Relaxed surfaces of SnSi2O6 (P-1)

Miller indices refer to the conventional cell with roughly a = 5.4 Å, b = 5.3 Å, c = 9.4 Å, alpha = 85.9°, beta = 100.3°, gamma = 120.0°. A slab's termination, or an adsorbate's site, needn't be the most stable one. Unless it was free, the lattice is the bulk crystal's, which may come from another functional.

A (001) slab (24 O, 8 Si and 4 Sn atoms), relaxed in r2SCAN+rVV10:
36
Lattice="5.3232 0 0 2.6704 4.6116 0 0 0 30.1957" pbc="T T F"
O 1.82 1.536 7.137
O 5.768 3.814 7.137
O 3.104 3.876 7.264
Si 1.802 0.013 7.683
Si 7.094 3.064 7.682
O 1.94 0.06 9.333
O 4.343 1.722 9.253
O 6.984 2.969 9.333
Sn 2.779 1.587 10.467
Sn 5.243 3.009 10.467
O 1.041 1.632 11.603
O 6.082 4.536 11.598
O 3.68 2.871 11.683
Si 6.221 4.587 13.248
Si 0.931 1.534 13.254
O 4.935 0.696 13.661
O 2.271 0.807 13.793
O 6.177 3.063 13.796
O 5.942 1.49 16.4
O 4.525 3.746 16.403
O 7.184 3.857 16.535
Si 5.865 3.019 16.942
Si 3.245 4.577 16.948
O 3.116 1.682 18.512
O 0.714 0.017 18.597
O 5.756 2.921 18.593
Sn 1.553 1.544 19.729
Sn 4.017 2.966 19.729
O 5.135 1.584 20.863
O 2.453 2.831 20.943
O 4.856 4.493 20.862
Si 5.025 1.489 22.513
Si 4.994 4.54 22.513
O 3.693 0.677 22.931
O 1.028 0.739 23.059
O 4.976 3.017 23.059
